Relaxed structures from a DFT study of the aqueous equilibrium [Mn(OH)(H2O)5]²⁺ ⇌ [Mn(OH)2(H2O)4]⁺ + H⁺

They can include metastable forms and fragments. Learned potentials proposed many of the starting structures.

A dissolved species (11 H, 1 Mn and 6 O atoms, charge +2, quintet), relaxed in B3LYP-D4 in a continuum of water:
18
pbc="F F F"
Mn -0.181 -0.06 -0.15
O -1.746 -0.4 -0.936
O 1.571 0.39 0.744
O -0.965 1.633 0.921
O -0.603 -1.343 1.451
O 0.418 1.196 -1.721
O 0.808 -1.674 -1.135
H -1.686 -1.124 -1.584
H 1.523 0.979 1.519
H 2.152 -0.352 0.989
H -1.567 1.415 1.653
H -1.439 2.282 0.374
H -0.225 -1.115 2.317
H -1.542 -1.544 1.602
H -0.293 1.64 -2.213
H 1.079 1.878 -1.511
H 1.517 -1.427 -1.753
H 1.175 -2.373 -0.568

A dissolved species (11 H, 1 Mn and 6 O atoms, charge +2, quintet), relaxed in B3LYP-D4 in a continuum of water:
18
pbc="F F F"
Mn -0.164 -0.223 0.188
O -0.491 -1.756 1.04
O -2.263 0.274 0.207
O 0.075 0.812 1.986
O 0.139 1.54 -0.746
O 1.958 -0.552 0.113
O -0.4 -1.134 -1.674
H 0.318 -2.272 1.209
H -2.712 0.234 -0.654
H -2.5 1.135 0.589
H 0.372 0.291 2.751
H 0.629 1.612 1.961
H -0.59 1.875 -1.298
H 0.952 1.621 -1.275
H 2.515 0.148 0.495
H 2.335 -0.748 -0.762
H -0.261 -2.096 -1.701
H 0.088 -0.76 -2.428

A dissolved species (11 H, 1 Mn and 6 O atoms, charge +2, quintet), relaxed in B3LYP-D4 in a continuum of water:
18
pbc="F F F"
Mn 0.087 0.062 0.315
O 0.879 0.863 1.698
O -1.787 0.806 0.864
O -0.854 -0.89 -1.195
O 1.887 -0.77 -0.326
O -0.299 -1.692 1.509
O 0.371 1.746 -0.989
H 1.196 1.758 1.481
H -2.451 0.896 0.16
H -1.795 1.641 1.362
H -0.655 -0.588 -2.099
H -0.803 -1.862 -1.205
H 1.984 -0.959 -1.275
H 2.698 -0.31 -0.049
H 0.206 -2.49 1.278
H -1.227 -1.975 1.573
H 0.996 1.631 -1.725
H -0.432 2.133 -1.377

A dissolved species (11 H, 1 Mn and 6 O atoms, charge +2, quintet), relaxed in B3LYP-D4 in a continuum of water:
18
pbc="F F F"
Mn 0.27 -0.191 0.024
O 1.867 -0.756 0.586
O -0.193 -2.151 -0.75
O -0.629 -0.699 1.835
O 1.039 0.331 -1.845
O -1.531 0.396 -0.668
O 0.58 1.813 0.726
H 2.377 -0.055 1.028
H -0.437 -2.194 -1.69
H -0.882 -2.645 -0.274
H -1.407 -0.187 2.117
H -0.04 -0.758 2.606
H 0.585 1.036 -2.338
H 1.99 0.528 -1.886
H -1.929 1.178 -0.245
H -2.229 -0.282 -0.72
H -0.004 2.12 1.44
H 0.574 2.516 0.054

A dissolved species with 12 outer waters (35 H, 1 Mn and 18 O atoms, charge +2, quintet), relaxed in B3LYP-D4 in a continuum of water:
54
pbc="F F F"
Mn -0.708 0.156 -0.191
O -2.316 0.132 -1.084
O 0.921 0.169 0.9
O -1.494 1.668 1.308
O -1.337 -1.347 1.066
O -0.032 1.623 -1.328
O 0.183 -1.374 -1.587
H -2.224 -0.118 -2.029
H 1.479 0.998 0.981
H 1.545 -0.621 0.849
H -1.57 1.225 2.182
H -2.409 1.922 1.025
H -1.322 -1.032 2.009
H -2.284 -1.611 0.871
H -0.463 1.75 -2.227
H 0.969 1.695 -1.458
H 1.135 -1.183 -1.786
H 0.194 -2.249 -1.135
O 0.156 3.892 1.362
H -0.484 3.142 1.392
H 0.016 4.382 2.186
O 2.866 -0.916 -1.773
H 2.968 -1.339 -0.886
H 3.45 -1.397 -2.379
O -1.534 -0.807 -3.648
H -1.933 -1.523 -4.163
H -0.85 -1.214 -3.068
O -1.388 -0.105 3.461
H -2.116 -0.293 4.074
H -0.587 -0.085 4.01
O 0.291 -3.449 0.214
H -0.008 -4.371 0.229
H -0.372 -2.929 0.716
O 2.358 2.378 1.112
H 1.633 3.04 1.275
H 2.96 2.428 1.87
O -1.161 1.893 -3.704
H -0.534 2.205 -4.375
H -1.304 0.939 -3.9
O -3.863 2.06 0.043
H -3.425 1.413 -0.562
H -3.901 2.892 -0.452
O 2.518 -1.909 0.716
H 3.111 -2.111 1.481
H 1.877 -2.648 0.632
O 2.559 1.812 -1.594
H 2.805 0.86 -1.663
H 2.732 2.057 -0.66
O -3.785 -1.786 0.151
H -3.481 -1.04 -0.423
H -4.507 -1.42 0.686
O 4.216 -2.339 2.809
H 3.779 -2.317 3.675
H 4.669 -3.197 2.787

A dissolved species with 12 outer waters (35 H, 1 Mn and 18 O atoms, charge +2, quintet), relaxed in B3LYP-D4 in a continuum of water:
54
pbc="F F F"
Mn -0.132 -0.563 -0.256
O -1.61 -0.949 -1.251
O 1.498 -0.173 0.835
O -1.175 1.1 0.88
O -0.662 -1.887 1.157
O 0.473 0.752 -1.63
O 1.083 -2.223 -1.185
H -1.53 -1.805 -1.734
H 1.435 0.686 1.327
H 2.358 -0.102 0.316
H -1.613 0.804 1.718
H -1.884 1.544 0.351
H -0.29 -1.663 2.061
H -1.645 -1.969 1.291
H -0.276 1.225 -2.109
H 1.113 1.456 -1.334
H 1.844 -1.923 -1.765
H 1.475 -2.806 -0.515
O 3.683 0.307 -0.554
H 3.42 1.241 -0.7
H 4.553 0.314 -0.083
O -4.089 -0.475 -0.5
H -4.721 -0.836 -1.14
H -3.177 -0.693 -0.855
O 3.151 -1.369 -2.612
H 3.444 -0.691 -1.952
H 2.895 -0.867 -3.401
O 1.076 2.342 1.718
H 0.133 2.136 1.513
H 1.098 2.733 2.604
O 0.06 -1.155 3.61
H 0.819 -0.554 3.582
H -0.731 -0.571 3.67
O -3.308 -1.864 1.702
H -3.773 -1.448 0.933
H -3.814 -2.654 1.945
O -1.476 2.085 -2.793
H -1.881 1.608 -3.534
H -2.177 2.132 -2.099
O -1.072 -3.413 -2.46
H -0.175 -3.173 -2.137
H -1.005 -3.403 -3.426
O -2.302 0.182 3.186
H -2.913 0.716 3.714
H -2.83 -0.561 2.806
O 2.209 2.617 -0.755
H 2.236 3.485 -1.183
H 1.876 2.76 0.161
O -3.195 2.092 -0.655
H -3.771 2.82 -0.379
H -3.736 1.266 -0.613
O 6.08 0.183 0.747
H 6.122 0.705 1.565
H 6.829 0.5 0.218

A dissolved species with 12 outer waters (35 H, 1 Mn and 18 O atoms, charge +2, quintet), relaxed in B3LYP-D4 in a continuum of water:
54
pbc="F F F"
Mn -0.897 -0.955 -0.527
O -2.288 -1.785 -1.376
O 0.612 -0.124 0.402
O -2.351 0.313 0.512
O -1.039 -2.318 1.029
O -0.798 0.421 -2.053
O 0.599 -2.141 -1.591
H -2.058 -2.048 -2.283
H 0.605 0.775 0.848
H 1.246 -0.713 0.903
H -2.073 0.708 1.376
H -2.623 1.064 -0.064
H -0.915 -1.923 1.95
H -1.912 -2.795 1.013
H -1.51 1.109 -1.975
H 0.064 0.907 -2.192
H 1.425 -1.629 -1.794
H 0.892 -2.889 -1.023
O -1.421 1.31 2.858
H -1.915 1.913 3.435
H -0.653 1.818 2.5
O 2.359 -1.716 1.616
H 2.353 -1.73 2.586
H 2.056 -2.611 1.324
O 0.971 3.699 -0.629
H 0.087 4.042 -0.886
H 1.192 3.005 -1.289
O 0.75 2.237 1.565
H 1.581 2.323 2.058
H 0.826 2.855 0.778
O -0.715 -1.273 3.414
H 0.223 -1.296 3.656
H -0.935 -0.314 3.315
O 4.379 -0.668 0.1
H 3.751 -1.096 0.729
H 5.157 -1.246 0.079
O 1.16 -3.875 0.495
H 0.274 -3.578 0.802
H 1.202 -4.833 0.635
O -2.752 2.178 -1.481
H -2.413 3.103 -1.405
H -3.563 2.226 -2.008
O -3.364 -3.503 0.411
H -3.181 -2.934 -0.377
H -4.169 -3.139 0.81
O -1.605 4.65 -1.232
H -1.955 5.2 -0.513
H -1.658 5.211 -2.023
O 1.534 1.647 -2.444
H 2.119 0.851 -2.342
H 1.663 1.954 -3.355
O 2.848 -0.689 -2.118
H 3.364 -0.999 -2.878
H 3.471 -0.7 -1.341
